Relaxed surfaces of Sc2Sb (P4/nmm)

Miller indices refer to the conventional cell with roughly a = 4.2 Å, c = 7.8 Å. A slab's termination, or an adsorbate's site, needn't be the most stable one. Unless it was free, the lattice is the bulk crystal's, which may come from another functional.

A (001) slab (4 Sb and 8 Sc atoms, net moment 2.3 μB), relaxed in r2SCAN:
12
Lattice="4.2191 0 0 0 4.2191 0 0 0 28.1335" pbc="T T F"
Sc 2.11 0 7.63
Sb 0 2.11 7.866
Sc 0 0 10.131
Sc 2.11 2.11 10.131
Sb 2.11 0 12.341
Sc 0 2.11 12.859
Sc 2.11 0 15.275
Sb 0 2.11 15.792
Sc 0 0 18.002
Sc 2.11 2.11 18.002
Sb 2.11 0 20.268
Sc 0 2.11 20.503
